Relaxed structures from a DFT study of an S vacancy near the interface of amorphous SiO2 on monolayer MoS2

They can include metastable forms and reference structures, such as a clean host or a free molecule. Learned potentials proposed many of the starting structures, and made any amorphous part.

A periodic cell (H8Mo16O86S31Si41, charge -1, net moment 1 μB), relaxed in HSE06+D3(BJ):
182
Lattice="12.6898 0 0 0 10.9897 0 0 0 22.2049" pbc="T T T"
S 0.855 0.188 1.53
S 4.047 0.154 1.499
S 7.248 0.157 1.488
S 10.465 0.205 1.525
S 2.395 2.882 1.544
S 5.653 2.898 1.497
S 8.91 2.912 1.521
S 4.045 5.625 1.512
S 7.253 5.626 1.523
S 10.444 5.589 1.548
S 2.465 8.381 1.536
S 5.653 8.386 1.494
S 8.846 8.403 1.503
S 11.987 8.387 1.539
S 0.836 5.583 1.557
Mo 4.062 1.982 3.039
Mo 7.256 1.983 3.03
Mo 5.648 4.723 3.04
Mo 4.067 7.462 3.037
Mo 7.252 7.48 3.028
Mo 5.651 10.231 3.022
Mo 8.825 10.235 3.036
Mo 0.877 1.94 3.138
Mo 10.466 2.014 3.084
Mo 2.464 4.717 3.065
Mo 8.842 4.716 3.071
Mo 0.881 7.46 3.07
Mo 10.405 7.475 3.06
Mo 2.473 10.226 3.053
Mo 12.004 10.23 3.07
Mo 11.966 4.726 3.152
S 5.66 8.391 4.545
S 0.909 0.122 4.638
S 4.071 0.159 4.563
S 7.234 0.157 4.559
S 10.402 0.164 4.574
S 2.499 2.892 4.615
S 5.661 2.889 4.569
S 8.838 2.873 4.598
S 12.013 2.894 4.634
S 0.907 5.645 4.634
S 4.068 5.638 4.58
S 7.232 5.649 4.575
S 10.395 5.666 4.632
S 2.486 8.384 4.582
S 8.811 8.406 4.572
S 11.991 8.388 4.598
H 10.923 1.013 6.5
H 4.945 8.922 6.621
H 10.964 6.374 6.765
O 4.597 9.481 7.323
O 10.99 1.234 7.434
O 10.891 3.922 7.735
O 10.988 6.562 7.715
H 10.19 8.19 7.75
O 9.607 8.964 7.72
O 0.568 2.691 7.919
O 7.16 9.817 8.017
Si 11.628 2.532 8.096
Si 5.612 10.06 8.422
O 5.233 0.625 8.669
Si 10.777 5.249 8.652
Si 8.376 9.021 8.739
O 3.059 2.135 8.87
Si 1.501 2.327 9.201
O 7.918 7.539 9.217
O 9.3 5.299 9.314
Si 4.514 1.787 9.502
O 5.473 3.076 9.483
O 6.585 5.346 9.547
O 11.401 2.28 9.707
O 0.908 0.917 9.8
O 11.953 5.203 9.759
O 5.447 9.296 9.833
Si 7.987 6.08 9.859
O 8.742 9.802 10.105
O 1.268 3.488 10.33
Si 5.5 4.445 10.324
O 4.014 5.059 10.309
Si 12.127 1.067 10.49
O 1.631 6.062 10.469
O 11.187 10.748 10.464
Si 0.54 4.888 10.684
O 3.725 7.571 10.75
Si 9.675 10.677 11.04
O 4.361 1.455 11.081
Si 3.115 6.141 11.08
Si 4.522 8.903 11.063
O 9.072 1.2 11.151
O 3.422 10.051 11.353
O 8.063 6.021 11.48
O 5.825 4.298 11.913
O 12.438 1.441 12.041
O 10.514 5.957 12.035
Si 3.719 0.438 12.145
O 9.13 3.622 12.229
O 0.141 4.977 12.273
Si 8.593 2.104 12.401
Si 9.115 5.242 12.409
O 5.493 8.735 12.354
O 6.972 2.102 12.468
O 9.69 10.049 12.545
O 0.725 10.032 12.554
O 2.356 1.085 12.701
O 3.08 5.906 12.694
O 12.48 7.582 12.793
Si 0.826 0.625 12.915
Si 11.851 6.101 12.918
Si 6.044 3.253 13.111
O 4.761 0.046 13.328
Si 0.663 8.73 13.5
Si 5.781 9.794 13.545
O 7.292 10.318 13.563
O 9.074 1.293 13.739
O 2.167 8.158 13.736
O 4.654 2.731 13.762
Si 8.85 10.663 13.794
O 8.86 5.539 13.966
Si 2.749 6.682 14.07
O 6.856 3.874 14.377
O 0.44 0.839 14.459
O 11.401 5.933 14.469
O 4.123 6.796 14.93
O 5.522 9.055 14.945
O 0.044 9.246 14.919
O 1.599 5.949 14.967
Si 9.906 5.993 15.102
O 9.358 10.036 15.174
Si 4.068 2.799 15.273
O 2.823 3.789 15.286
O 9.344 7.434 15.555
Si 0.272 10.7 15.601
O 3.578 1.355 15.79
Si 4.813 7.93 15.847
Si 6.767 3.634 15.975
Si 1.809 4.766 16.055
O 5.2 3.375 16.285
O 9.926 4.964 16.343
Si 9.25 8.868 16.277
O 7.606 2.316 16.431
O 11.763 0.198 16.519
O 0.515 3.888 16.525
O 1.632 10.669 16.462
O 3.671 8.659 16.726
O 7.373 4.87 16.833
O 5.928 7.362 16.894
Si 2.671 0.787 16.997
O 7.857 9.094 17.098
O 10.519 8.905 17.253
O 2.442 5.379 17.416
Si 8.849 4.869 17.547
O 9.606 1.076 17.61
O 1.878 1.983 17.73
Si 11.16 0.792 17.883
Si 8.365 2.059 17.852
Si 0.613 2.99 17.897
O 3.626 0.023 18.043
Si 6.674 8.363 17.954
Si 3.854 9.413 18.148
O 11.97 2.153 18.236
O 8.959 3.483 18.363
O 9.159 6.1 18.508
O 5.446 9.28 18.538
O 12.666 8.475 18.717
Si 11.151 9.047 18.733
H 6.8 0.747 18.817
O 7.35 1.513 18.979
Si 2.093 5.2 19.007
O 11.256 10.648 19.042
O 0.979 4.007 19.098
O 2.724 8.803 19.117
O 7.409 7.774 19.262
O 1.496 6.559 19.596
Si 1.305 8.158 19.611
Si 8.878 7.189 19.672
O 10.1 8.266 19.693
H 3.789 3.98 19.831
O 3.42 4.861 19.857
O 8.846 6.539 21.128
O 0.944 8.75 21.053
H 8.057 6.159 21.521
H 1.578 8.668 21.777

A periodic cell (H8Mo16O86S31Si41, charge -2, net moment 2 μB), relaxed in HSE06+D3(BJ):
182
Lattice="12.6898 0 0 0 10.9897 0 0 0 22.2049" pbc="T T T"
S 4.045 0.248 1.461
S 7.255 0.246 1.462
S 0.85 0.294 1.505
S 10.454 0.289 1.506
S 2.394 2.985 1.499
S 5.652 2.987 1.459
S 8.904 2.988 1.497
S 0.849 5.657 1.513
S 4.046 5.715 1.466
S 7.257 5.72 1.486
S 10.468 5.652 1.537
S 2.458 8.473 1.494
S 5.657 8.481 1.454
S 8.851 8.476 1.471
S 11.983 8.456 1.506
Mo 4.059 2.078 3
Mo 7.245 2.075 3.003
Mo 2.476 4.81 3.031
Mo 5.648 4.815 2.997
Mo 8.83 4.803 3.038
Mo 0.886 7.538 3.032
Mo 10.409 7.548 3.035
Mo 4.067 7.556 2.989
Mo 7.248 7.567 2.994
Mo 2.471 10.316 3.014
Mo 5.649 10.323 2.983
Mo 8.824 10.305 3.01
Mo 12.005 10.296 3.032
Mo 0.89 2.06 3.111
Mo 10.413 2.073 3.101
Mo 12.013 4.798 3.133
S 7.23 0.241 4.526
S 4.067 0.25 4.522
S 5.65 2.986 4.532
S 4.077 5.737 4.538
S 7.225 5.739 4.539
S 2.489 8.474 4.537
S 5.653 8.485 4.502
S 8.81 8.477 4.543
S 0.901 0.204 4.591
S 10.406 0.202 4.556
S 2.507 2.986 4.583
S 8.797 2.98 4.586
S 12 2.961 4.621
S 0.925 5.735 4.606
S 10.395 5.734 4.597
S 11.998 8.46 4.564
H 10.886 0.943 6.487
H 4.958 9.034 6.508
H 10.869 6.308 6.711
O 4.614 9.434 7.318
O 10.998 1.166 7.421
O 10.87 3.86 7.731
O 10.937 6.5 7.665
H 10.18 8.14 7.728
O 9.635 8.942 7.768
O 0.565 2.644 7.908
O 7.173 9.797 8.047
Si 11.622 2.474 8.066
Si 5.615 10.021 8.415
Si 10.756 5.201 8.619
O 5.24 0.584 8.697
Si 8.384 8.987 8.755
O 3.059 2.099 8.878
Si 1.496 2.288 9.186
O 7.915 7.502 9.217
O 9.288 5.249 9.315
Si 4.512 1.748 9.512
O 5.47 3.038 9.506
O 6.569 5.314 9.557
O 11.402 2.23 9.689
O 11.943 5.182 9.725
O 0.914 0.877 9.8
O 5.42 9.241 9.818
Si 7.98 6.041 9.851
O 8.737 9.752 10.14
O 1.256 3.456 10.31
Si 5.493 4.41 10.34
O 4.005 5.017 10.337
Si 12.129 1.027 10.479
O 1.623 6.029 10.462
O 11.189 10.705 10.475
Si 0.524 4.856 10.652
O 3.715 7.529 10.795
O 4.351 1.423 11.095
Si 3.097 6.098 11.098
Si 4.518 8.866 11.066
Si 9.68 10.637 11.055
O 9.078 1.162 11.163
O 3.42 10.014 11.367
O 8.053 5.985 11.475
O 5.825 4.266 11.931
O 12.439 1.405 12.032
O 10.504 5.936 12.017
Si 3.716 0.402 12.157
O 9.132 3.591 12.23
O 0.125 4.943 12.245
O 5.508 8.713 12.346
Si 8.595 2.073 12.405
Si 9.111 5.214 12.4
O 6.974 2.068 12.47
O 0.729 9.995 12.559
O 9.703 10.024 12.568
O 2.353 1.046 12.721
O 3.038 5.852 12.711
O 12.483 7.551 12.781
Si 0.819 0.59 12.916
Si 11.847 6.071 12.893
Si 6.049 3.217 13.126
O 4.76 0.011 13.339
Si 0.66 8.694 13.504
Si 5.788 9.763 13.545
O 7.296 10.297 13.565
O 9.075 1.269 13.75
O 4.661 2.7 13.786
O 2.158 8.114 13.756
Si 8.853 10.639 13.808
O 8.861 5.52 13.956
Si 2.742 6.638 14.09
O 6.878 3.825 14.387
O 11.406 5.903 14.446
O 0.414 0.805 14.455
O 4.139 6.756 14.914
O 5.538 9.01 14.939
O 0.032 9.214 14.919
O 1.615 5.916 15.023
Si 9.915 5.968 15.087
O 9.349 10.014 15.193
Si 4.085 2.768 15.303
O 2.839 3.758 15.327
O 9.363 7.412 15.543
Si 0.273 10.668 15.603
O 3.604 1.323 15.821
Si 4.827 7.884 15.841
Si 6.79 3.598 15.989
Si 1.834 4.733 16.112
O 5.224 3.35 16.298
O 9.946 4.929 16.316
Si 9.248 8.834 16.288
O 1.653 10.63 16.429
O 11.785 0.166 16.546
O 7.621 2.28 16.458
O 0.537 3.859 16.575
O 3.678 8.611 16.71
O 7.402 4.842 16.827
O 5.936 7.31 16.887
Si 2.68 0.739 17.01
O 7.851 9.042 17.102
O 10.513 8.881 17.264
Si 8.882 4.847 17.534
O 2.475 5.34 17.473
O 9.625 1.048 17.625
O 1.873 1.919 17.742
Si 11.175 0.756 17.911
Si 8.393 2.041 17.877
Si 0.632 2.947 17.942
Si 6.674 8.303 17.964
Si 3.846 9.341 18.149
O 3.617 10.941 18.053
O 11.981 2.117 18.269
O 9.006 3.468 18.354
O 9.198 6.105 18.455
O 5.435 9.206 18.544
O 12.654 8.422 18.706
Si 11.144 9.007 18.749
H 6.771 0.807 18.873
O 7.397 1.514 19.023
O 1.003 3.959 19.142
Si 2.106 5.164 19.061
O 2.714 8.705 19.093
O 11.264 10.606 19.06
O 7.409 7.715 19.268
O 1.44 6.502 19.639
Si 1.283 8.108 19.621
Si 8.883 7.129 19.673
O 10.087 8.232 19.703
O 3.479 4.801 19.816
H 3.516 4.812 20.775
O 0.931 8.76 21.031
O 8.861 6.36 21.056
H 8.115 6.239 21.653
H 1.534 8.694 21.785

A periodic cell (H8Mo16O86S31Si41, charge -2), relaxed in HSE06+D3(BJ):
182
Lattice="12.6898 0 0 0 10.9897 0 0 0 22.2049" pbc="T T T"
S 0.767 0.318 1.53
S 3.94 0.258 1.492
S 7.145 0.272 1.471
S 10.368 0.367 1.53
S 2.284 2.968 1.537
S 5.538 3.013 1.49
S 8.771 3.07 1.478
S 0.698 5.636 1.546
S 3.924 5.716 1.499
S 7.114 5.743 1.513
S 10.278 5.686 1.503
S 2.345 8.473 1.518
S 5.538 8.492 1.48
S 8.728 8.514 1.48
S 11.88 8.493 1.507
Mo 3.959 2.084 3.037
Mo 7.147 2.1 3.012
Mo 5.53 4.835 3.039
Mo 0.753 7.543 3.042
Mo 3.946 7.559 3.016
Mo 7.135 7.587 3.016
Mo 10.295 7.585 3.029
Mo 2.368 10.315 3.044
Mo 5.547 10.339 3.005
Mo 11.921 10.326 3.047
Mo 8.723 10.354 3.013
Mo 10.33 2.24 3.057
Mo 11.765 4.749 3.088
Mo 2.357 4.793 3.056
Mo 8.69 4.846 3.069
Mo 0.809 2.045 3.179
S 7.137 0.266 4.537
S 10.312 0.307 4.526
S 5.539 8.5 4.522
S 8.713 8.523 4.545
S 0.806 0.194 4.627
S 3.97 0.249 4.556
S 2.416 2.995 4.622
S 5.557 2.993 4.561
S 8.713 2.991 4.592
S 11.911 2.984 4.638
S 0.74 5.704 4.58
S 3.94 5.744 4.571
S 7.1 5.774 4.585
S 10.294 5.771 4.595
S 2.36 8.463 4.559
S 11.881 8.484 4.57
H 10.857 0.957 6.484
H 4.907 9.014 6.538
H 10.906 6.318 6.715
O 11.013 1.165 7.417
O 4.595 9.385 7.375
O 10.892 3.861 7.733
O 10.977 6.502 7.667
H 10.197 8.135 7.713
O 9.637 8.927 7.731
O 0.584 2.638 7.896
O 7.176 9.776 8.022
Si 11.642 2.471 8.062
Si 5.627 10.008 8.422
Si 10.789 5.203 8.62
O 5.261 0.579 8.674
Si 8.396 8.981 8.732
O 3.085 2.1 8.858
Si 1.522 2.285 9.171
O 7.937 7.501 9.22
O 9.323 5.257 9.315
Si 4.536 1.741 9.495
O 5.5 3.027 9.498
O 6.606 5.303 9.553
O 11.431 2.228 9.685
O 11.979 5.183 9.722
O 0.943 0.875 9.79
Si 8.01 6.04 9.852
O 5.472 9.265 9.85
O 8.761 9.766 10.101
O 1.288 3.454 10.296
Si 5.528 4.398 10.333
O 4.04 5.005 10.328
Si 12.158 1.023 10.47
O 1.662 6.027 10.454
O 11.217 10.702 10.462
Si 0.562 4.855 10.644
O 3.768 7.518 10.781
Si 9.703 10.637 11.03
O 9.107 1.164 11.146
O 4.368 1.408 11.075
Si 3.138 6.092 11.087
Si 4.555 8.86 11.078
O 3.444 9.996 11.378
O 8.085 5.984 11.476
O 5.86 4.257 11.924
O 12.469 1.398 12.024
O 10.539 5.925 12.013
Si 3.743 0.395 12.149
O 9.161 3.587 12.226
O 0.164 4.938 12.237
Si 8.628 2.067 12.395
Si 9.144 5.21 12.398
O 5.533 8.702 12.367
O 7.007 2.06 12.466
O 9.713 10.011 12.537
O 0.758 9.988 12.551
O 2.382 1.04 12.717
O 3.078 5.847 12.7
O 12.513 7.545 12.772
Si 0.848 0.583 12.909
Si 11.882 6.063 12.887
Si 6.087 3.212 13.122
O 4.798 0.02 13.325
Si 0.693 8.686 13.495
Si 5.812 9.765 13.555
O 7.325 10.284 13.586
O 9.112 1.257 13.734
O 2.19 8.105 13.743
O 4.699 2.699 13.782
Si 8.888 10.628 13.793
O 8.899 5.515 13.955
Si 2.778 6.63 14.078
O 0.439 0.796 14.447
O 6.918 3.821 14.382
O 11.444 5.894 14.441
O 4.172 6.75 14.904
O 0.069 9.203 14.912
O 1.65 5.903 15.007
O 5.533 9.031 14.953
Si 9.955 5.959 15.086
O 9.415 10.002 15.167
Si 4.128 2.765 15.301
O 2.877 3.748 15.323
O 9.406 7.403 15.545
Si 0.316 10.655 15.595
O 3.656 1.318 15.822
Si 4.85 7.876 15.84
Si 6.833 3.594 15.985
Si 1.869 4.725 16.101
O 5.266 3.353 16.294
O 9.989 4.92 16.314
Si 9.287 8.835 16.273
O 7.66 2.27 16.447
O 1.707 10.618 16.402
O 11.84 0.147 16.553
O 0.575 3.846 16.566
O 3.698 8.572 16.731
O 7.45 4.832 16.829
O 5.98 7.305 16.865
Si 2.725 0.725 17
O 7.876 9.06 17.056
O 10.533 8.88 17.272
Si 8.93 4.83 17.537
O 2.507 5.338 17.459
O 9.67 1.03 17.607
O 1.908 1.9 17.732
Si 11.219 0.745 17.909
Si 8.435 2.02 17.862
Si 0.673 2.934 17.933
Si 6.721 8.304 17.934
O 3.655 10.923 18.045
Si 3.885 9.324 18.155
O 12.02 2.109 18.265
O 9.052 3.443 18.345
O 9.262 6.07 18.476
O 5.479 9.193 18.532
O 0.015 8.422 18.673
Si 11.192 9 18.743
H 6.813 0.782 18.852
O 7.444 1.483 19.007
Si 2.144 5.16 19.047
O 1.048 3.948 19.131
O 2.757 8.705 19.118
O 11.305 10.598 19.063
O 7.487 7.721 19.217
O 1.471 6.495 19.627
Si 1.317 8.102 19.612
Si 8.938 7.124 19.668
O 10.163 8.206 19.715
O 3.522 4.804 19.796
H 3.574 4.83 20.754
O 0.921 8.739 21.017
O 8.713 6.405 21.061
H 9.39 6.237 21.732
H 1.5 8.676 21.792

A periodic cell (H8Mo16O86S31Si41, charge +2), relaxed in HSE06+D3(BJ):
182
Lattice="12.6898 0 0 0 10.9897 0 0 0 22.2049" pbc="T T T"
S 5.2 2.536 2.015
S 8.396 2.509 2.037
S 3.583 5.266 2.035
S 6.809 5.262 2.014
S 10.005 5.332 2.033
S 5.189 8.029 2.002
S 2.024 8.051 2.046
S 8.378 8.067 2.012
S 3.606 10.782 2.032
S 6.784 10.787 2.029
S 1.986 2.505 2.075
S 0.404 5.324 2.054
S 11.554 8.101 2.059
S 0.463 10.846 2.094
S 9.937 10.826 2.064
S 11.561 2.555 2.294
Mo 6.79 7.114 3.525
Mo 3.635 1.627 3.573
Mo 6.775 1.634 3.571
Mo 9.892 1.609 3.634
Mo 1.999 4.361 3.591
Mo 5.201 4.362 3.554
Mo 8.408 4.366 3.564
Mo 11.54 4.479 3.625
Mo 3.615 7.111 3.559
Mo 0.449 7.156 3.597
Mo 9.946 7.166 3.576
Mo 2.046 9.865 3.602
Mo 5.197 9.86 3.558
Mo 8.353 9.867 3.589
Mo 11.547 9.924 3.613
Mo 0.506 1.605 3.708
S 2.106 2.543 5.139
S 5.207 2.554 5.11
S 8.345 2.556 5.128
S 0.447 5.325 5.133
S 3.619 5.281 5.103
S 6.795 5.29 5.08
S 9.935 5.345 5.106
S 2.062 8.03 5.125
S 5.219 8.01 5.071
S 8.324 8.027 5.091
S 11.539 8.077 5.12
S 3.645 10.79 5.109
S 6.753 10.792 5.093
S 9.92 10.783 5.14
S 0.489 10.746 5.169
O 11.66 2.236 6.119
H 11.258 1.365 6.24
O 11.237 4.342 7.535
Si 11.995 2.934 7.63
O 9.664 8.988 7.576
O 4.483 9.396 7.605
O 0.912 3.071 7.766
H 10.331 8.314 7.784
O 7.154 9.685 7.836
H 4.231 8.517 7.893
O 11.428 6.927 8.251
O 5.431 0.667 8.472
H 12.278 7.26 8.547
Si 5.7 10.064 8.454
O 3.274 2.187 8.626
Si 8.432 9.056 8.626
Si 11.057 5.414 8.756
O 11.459 2.051 8.876
Si 1.746 2.417 9.028
O 9.511 5.377 9.162
O 8.118 7.591 9.203
O 1.027 0.968 9.311
Si 4.715 1.845 9.317
O 5.656 3.142 9.267
O 6.828 5.382 9.375
O 12.147 4.932 9.823
Si 8.198 6.111 9.796
O 5.723 9.447 9.933
O 8.748 10.017 9.863
Si 12.211 1.04 9.954
O 4.225 5.192 10.016
Si 5.685 4.516 10.116
O 11.25 10.739 10.06
O 1.534 3.414 10.296
O 1.8 6.022 10.28
O 3.841 7.696 10.415
Si 0.805 4.811 10.7
Si 3.312 6.238 10.831
Si 9.788 10.772 10.803
O 9.32 1.333 10.938
O 4.491 1.524 10.875
Si 4.609 8.976 10.996
O 3.506 10.14 11.15
O 8.299 6.013 11.4
O 12.511 1.494 11.488
O 5.952 4.392 11.698
Si 3.795 0.535 11.946
O 10.774 5.952 11.93
O 9.391 3.658 12.11
O 7.16 2.227 12.221
Si 8.78 2.17 12.222
O 0.794 10.108 12.189
O 0.426 5 12.266
Si 9.373 5.261 12.343
O 9.784 10.104 12.28
O 2.388 1.183 12.392
O 3.327 6.064 12.438
O 5.425 8.729 12.365
Si 0.836 0.716 12.506
O 12.688 7.628 12.546
Si 12.098 6.157 12.835
Si 6.234 3.365 12.904
O 4.836 0.154 13.126
Si 0.822 8.845 13.204
O 7.37 10.327 13.334
O 2.347 8.313 13.428
Si 5.826 9.892 13.442
O 9.178 1.298 13.535
O 4.856 2.846 13.565
Si 8.936 10.675 13.564
Si 2.938 6.847 13.807
O 9.149 5.546 13.898
O 0.321 0.962 14.007
O 7.063 4.028 14.129
O 11.644 6.089 14.385
O 0.194 9.383 14.603
O 1.77 6.092 14.656
O 4.281 6.959 14.704
O 5.559 9.288 14.9
O 9.479 10.059 14.931
O 2.977 3.914 15.022
Si 10.152 6.091 15.034
Si 4.279 3 15.077
Si 0.396 10.873 15.222
O 9.5 7.504 15.436
O 3.901 1.556 15.663
Si 6.964 3.85 15.742
Si 4.897 8.055 15.71
Si 1.955 4.911 15.756
O 1.862 10.915 15.883
O 5.38 3.702 16.043
Si 9.385 8.96 16.105
O 7.721 2.485 16.196
O 0.658 4.04 16.221
O 11.995 0.299 16.294
O 10.208 5.122 16.32
O 7.626 5.053 16.605
O 3.706 8.66 16.622
Si 2.827 0.932 16.685
O 6.04 7.482 16.719
O 7.989 9.208 16.914
O 2.574 5.55 17.114
O 10.661 9.039 17.08
O 9.768 1.225 17.244
O 1.969 2.086 17.408
Si 9.04 4.987 17.435
Si 11.308 0.946 17.594
Si 8.508 2.159 17.582
Si 0.743 3.132 17.587
O 3.629 0.092 17.798
Si 6.781 8.502 17.761
O 12.086 2.324 17.944
Si 3.927 9.51 17.982
O 9.068 3.563 18.192
O 5.539 9.421 18.331
H 6.919 0.816 18.436
O 9.272 6.16 18.5
Si 11.252 9.235 18.569
O 7.53 1.508 18.69
Si 2.229 5.348 18.696
O 0.074 8.665 18.701
O 1.14 4.137 18.794
O 11.35 10.847 18.808
O 2.84 8.95 19.046
H 4.23 4.465 19.092
O 7.51 7.914 19.077
O 1.582 6.661 19.346
O 3.588 5.032 19.519
Si 8.979 7.369 19.53
Si 1.431 8.255 19.495
O 10.181 8.466 19.533
O 8.889 6.85 21.067
O 1.198 8.677 21.052
H 8.209 6.195 21.225
H 1.992 8.976 21.494

A periodic cell (H8Mo16O86S31Si41, charge -1, net moment 1 μB), relaxed in HSE06+D3(BJ):
182
Lattice="12.6898 0 0 0 10.9897 0 0 0 22.2049" pbc="T T T"
S 1.892 2.31 1.688
S 5.065 2.312 1.731
S 8.241 2.298 1.704
S 11.413 2.312 1.67
S 0.299 5.047 1.691
S 3.469 5.05 1.735
S 6.635 5.059 1.731
S 9.801 5.067 1.682
S 1.893 7.785 1.743
S 5.054 7.802 1.743
S 8.224 7.819 1.748
S 11.394 7.795 1.718
S 0.304 10.529 1.672
S 3.47 10.548 1.724
S 6.644 10.56 1.738
S 9.807 10.573 1.697
Mo 0.276 1.352 3.172
Mo 3.464 1.393 3.247
Mo 9.865 1.421 3.209
Mo 1.867 4.125 3.25
Mo 8.242 4.134 3.244
Mo 11.355 4.131 3.179
Mo 0.288 6.87 3.244
Mo 11.4 9.652 3.234
Mo 6.657 1.4 3.266
Mo 5.055 4.138 3.271
Mo 3.468 6.876 3.275
Mo 6.647 6.887 3.272
Mo 9.812 6.876 3.256
Mo 1.871 9.634 3.251
Mo 5.053 9.642 3.269
Mo 8.24 9.657 3.267
S 1.811 2.282 4.754
S 5.052 2.305 4.802
S 8.308 2.317 4.78
S 0.241 4.994 4.759
S 3.45 5.036 4.802
S 6.657 5.045 4.798
S 9.827 5.005 4.78
S 1.863 7.796 4.794
S 5.058 7.801 4.8
S 8.242 7.809 4.801
S 11.403 7.807 4.767
S 0.261 10.583 4.776
S 3.447 10.564 4.784
S 6.648 10.566 4.797
S 9.862 10.618 4.77
H 11.455 1.943 5.844
O 11.43 1.76 6.791
H 4.883 8.83 6.883
H 11.754 6.881 7.04
O 4.66 9.547 7.485
O 11.199 4.258 7.646
O 9.74 9.111 7.642
H 10.357 8.367 7.733
Si 11.929 2.835 7.86
O 0.868 3.034 7.872
O 11.314 6.899 7.897
O 7.283 9.918 7.942
Si 5.772 10.198 8.439
O 5.419 0.779 8.595
Si 11.058 5.492 8.67
Si 8.526 9.186 8.678
O 3.292 2.341 8.81
Si 1.739 2.527 9.141
O 8.111 7.72 9.23
O 9.562 5.525 9.275
Si 4.736 1.954 9.441
O 11.548 2.303 9.363
O 5.716 3.226 9.431
O 6.853 5.487 9.487
O 1.108 1.08 9.606
O 12.181 5.282 9.81
Si 8.228 6.253 9.836
O 5.722 9.547 9.919
O 8.883 10.042 9.999
O 4.267 5.243 10.218
Si 12.306 1.188 10.259
Si 5.744 4.607 10.251
O 11.364 10.867 10.321
O 1.492 3.596 10.357
O 1.869 6.185 10.423
O 3.948 7.755 10.638
Si 0.791 5.013 10.706
Si 9.863 10.854 10.941
O 4.555 1.617 11.015
Si 3.364 6.317 10.998
O 9.324 1.399 11.079
Si 4.714 9.081 11.059
O 3.591 10.216 11.313
O 8.303 6.175 11.457
O 12.604 1.604 11.81
O 6.051 4.482 11.842
O 10.76 6.102 12.013
Si 3.888 0.619 12.08
O 9.373 3.787 12.201
Si 8.82 2.274 12.34
O 0.404 5.141 12.294
O 7.199 2.286 12.394
Si 9.358 5.404 12.391
O 5.607 8.878 12.401
O 0.898 10.209 12.419
O 9.851 10.209 12.439
O 2.507 1.271 12.599
O 3.348 6.112 12.614
Si 0.963 0.813 12.749
O 0.012 7.752 12.709
Si 12.093 6.272 12.899
Si 6.279 3.443 13.041
O 4.932 0.249 13.268
Si 0.872 8.923 13.389
Si 5.932 9.99 13.536
O 7.462 10.472 13.516
O 2.382 8.364 13.627
O 9.271 1.438 13.67
O 4.888 2.933 13.693
Si 9.03 10.812 13.709
O 9.114 5.702 13.949
Si 2.978 6.896 13.977
O 0.51 1.04 14.276
O 7.093 4.081 14.295
O 11.64 6.15 14.453
O 0.245 9.447 14.8
O 1.822 6.152 14.858
O 4.335 7.016 14.86
O 5.648 9.326 14.969
Si 10.144 6.183 15.088
O 9.571 10.189 15.077
Si 4.303 3.032 15.201
O 3.016 3.967 15.178
Si 0.472 10.917 15.449
O 9.546 7.61 15.537
O 3.883 1.584 15.755
Si 4.982 8.133 15.824
Si 6.988 3.877 15.898
Si 2.018 4.964 15.944
O 5.409 3.683 16.196
Si 9.447 9.062 16.221
O 1.897 10.904 16.197
O 10.18 5.169 16.342
O 7.778 2.532 16.357
O 0.717 4.102 16.418
O 12.031 0.382 16.462
O 3.814 8.778 16.736
O 7.621 5.097 16.759
O 6.126 7.568 16.839
Si 2.89 0.983 16.872
O 8.042 9.316 17.015
O 10.712 9.124 17.202
O 2.667 5.569 17.301
O 9.826 1.296 17.436
Si 9.075 5.064 17.521
O 2.051 2.154 17.589
Si 11.366 1.011 17.78
Si 8.57 2.243 17.751
Si 0.816 3.191 17.782
Si 6.868 8.583 17.888
O 3.77 0.191 17.96
O 12.16 2.381 18.131
Si 4.017 9.591 18.124
O 9.148 3.657 18.303
O 9.371 6.27 18.519
O 5.625 9.485 18.477
H 7.021 0.888 18.68
O 0.17 8.749 18.701
Si 11.332 9.289 18.686
O 7.591 1.631 18.875
Si 2.304 5.406 18.889
O 1.218 4.191 18.986
O 11.414 10.897 18.97
O 2.898 9.024 19.135
O 7.625 8.01 19.185
O 1.654 6.749 19.457
H 4.118 4.312 19.649
Si 9.073 7.4 19.635
Si 1.479 8.344 19.589
O 10.281 8.503 19.644
O 3.632 5.128 19.758
O 8.958 6.679 21.052
O 1.109 8.81 21.075
H 1.56 8.448 21.846
H 8.738 7.164 21.856
